Relaxed structures from a DFT study of an interstitial O2 molecule in amorphous In-Ga oxide (In:Ga = 1:2)

They can include metastable forms and reference structures, such as a clean host or a free molecule. Learned potentials proposed many of the starting structures, and made any amorphous part.

A periodic cell (Ga48In24O110, charge -2), relaxed in HSE06:
182
Lattice="13.0356 0 0 0 13.0356 0 0 0 13.0356" pbc="T T T"
Ga 10.944 0.45 0.078
O 3.946 2.779 0.13
O 1.191 6.455 0.109
O 11.64 2.109 0.314
O 6.525 4.575 0.323
O 6.225 8.814 0.448
O 4.315 10.922 0.356
Ga 0.084 3.208 0.538
O 8.851 8.305 0.623
O 3.935 5.643 0.73
Ga 10.05 9.754 0.762
In 2.882 1.095 0.985
Ga 4.87 4.08 1.032
O 3.35 8.524 1.022
O 10.919 4.387 1.342
In 2.381 10.451 1.287
In 5.743 12.171 1.279
O 7.312 2.31 1.423
Ga 8.134 4.062 1.421
In 10.384 6.67 1.431
O 0.507 9.425 1.434
O 10.954 12.637 1.707
O 1.52 12.53 1.782
O 0.987 4.046 1.87
Ga 0.984 5.922 1.853
O 8.963 10.699 1.9
O 10.944 8.697 2.042
O 8.646 5.72 2.123
In 7.466 9.193 2.115
O 10.126 3.593 2.235
O 4.369 0.301 2.273
In 4.141 7.076 2.253
O 12.371 6.457 2.368
O 7.552 12.934 2.483
Ga 9.332 12.362 2.642
O 4.807 3.676 2.814
O 6.115 10.734 2.793
Ga 12.484 9.153 2.936
In 12.774 12.848 2.858
O 2.283 1.836 2.976
O 2.328 6.338 3.046
O 12.497 1.847 3.066
O 5.84 6.146 3.092
Ga 7.619 1.77 3.179
O 2.981 10.694 3.28
Ga 0.91 3.052 3.47
O 7.564 3.75 3.462
O 9.441 1.439 3.596
In 2.796 12.721 3.593
O 4.9 8.404 3.66
O 12.526 10.909 3.675
Ga 10.949 2.705 3.799
Ga 4.608 10.139 3.783
Ga 8.822 5.187 3.96
O 7.801 8.328 3.954
Ga 5.965 4.572 4.081
O 10.058 6.662 4.172
In 3.864 2.514 4.257
O 12.587 4.02 4.408
In 12.097 6.183 4.432
O 12.918 8.173 4.449
In 6.838 12.047 4.412
Ga 6.232 7.364 4.497
O 9.297 12.087 4.485
O 6.647 1.061 4.634
Ga 2.645 5.639 4.739
O 2.209 3.813 4.779
O 0.985 12.794 4.817
O 9.957 3.971 4.857
Ga 9.347 8.15 4.972
O 7.326 5.833 5.183
O 3.499 0.709 5.257
O 4.251 6.133 5.344
Ga 0.334 11.124 5.306
O 5.09 11.068 5.279
O 5.333 3.43 5.439
O 10.452 9.541 5.441
Ga 9.436 0.711 5.45
O 11.138 1.401 5.551
O 1.142 6.164 5.677
O 7.563 10.564 5.694
O 1.56 9.885 5.827
Ga 1.023 8.044 5.996
Ga 9.323 10.909 6.082
O 5.936 8.146 6.241
Ga 1.944 0.738 6.332
O 8.507 2.08 6.386
In 0.35 4.228 6.377
O 11.681 5.665 6.428
In 6.435 2.085 6.549
O 0.665 2.038 6.582
Ga 9.684 3.451 6.6
Ga 6.035 9.994 6.622
O 9.043 7.505 6.763
O 2.858 8.083 6.782
O 12.334 11.219 6.825
Ga 4.463 7.141 6.961
O 9.296 12.558 6.957
Ga 12.027 1.518 7.141
Ga 7.433 6.146 7.093
Ga 11.476 9.635 7.305
Ga 2.726 9.905 7.301
O 2.091 12.134 7.328
O 8.836 4.903 7.361
Ga 10.251 6.172 7.363
O 12.696 8.231 7.378
O 6.173 0.224 7.475
O 3.229 1.51 7.627
O 5.665 5.76 7.574
O 11.198 3.137 7.669
O 4.465 10.539 7.718
O 9.741 10.011 7.833
In 4.18 12.694 7.808
O 7.06 10.096 8.263
O 0.716 4.346 8.37
O 6.346 3.153 8.486
Ga 8.458 8.816 8.479
In 7.975 12.688 8.515
In 0.404 11.642 8.645
O 12.162 0.499 8.671
O 3.34 4.386 8.653
O 7.57 7.172 8.747
O 4.684 7.954 8.833
Ga 5.169 4.54 8.863
Ga 2.9 2.597 8.986
O 1.91 9.704 8.976
O 10.676 6.009 9.124
O 8.744 1.542 9.206
O 12.1 10.06 9.296
In 11.925 4.298 9.42
O 2.084 7.117 9.418
In 0.272 8.178 9.424
Ga 1.815 5.308 9.57
In 5.579 10.56 9.734
Ga 7.692 2.919 9.774
Ga 6.085 7.298 9.887
Ga 3.256 8.446 9.938
O 4.295 12.347 9.865
In 10.569 0.948 10.02
O 9.404 8.568 10.107
O 9.519 12.102 10.131
O 1.527 2.54 10.225
O 0.023 5.915 10.238
O 6.873 12.208 10.231
O 1.456 12.382 10.231
O 4.128 2.423 10.401
O 5.591 5.531 10.412
O 8.22 4.547 10.45
In 10.441 10.288 10.593
O 10.979 2.942 10.673
In 9.437 6.501 10.664
O 6.371 8.919 10.797
O 3.865 10.016 10.928
In 5.207 0.747 11.14
In 0.645 0.945 11.157
O 6.822 2.181 11.268
O 2.546 4.851 11.285
Ga 2.846 11.62 11.251
O 11.852 0.091 11.542
O 12.966 8.222 11.501
O 7.644 6.835 11.648
O 3.836 7.631 11.586
Ga 8.13 12.117 11.621
Ga 2.851 3.054 11.664
Ga 6.932 5.102 11.669
Ga 12.675 6.321 12.001
O 8.583 10.397 12.107
O 3.363 0.169 12.173
Ga 7.612 8.676 12.209
O 10.796 6.468 12.336
O 12.472 4.408 12.351
Ga 2.91 6.293 12.401
O 1.559 10.687 12.37
O 9.194 0.503 12.453
Ga 10.734 3.58 12.512
O 11.322 10.265 12.539
Ga 4.51 9.139 12.711
Ga 0.067 9.627 12.669
O 6.654 13.012 12.67
Ga 7.819 1.772 12.784
O 1.388 2.1 12.793
O 8.93 3.411 12.815
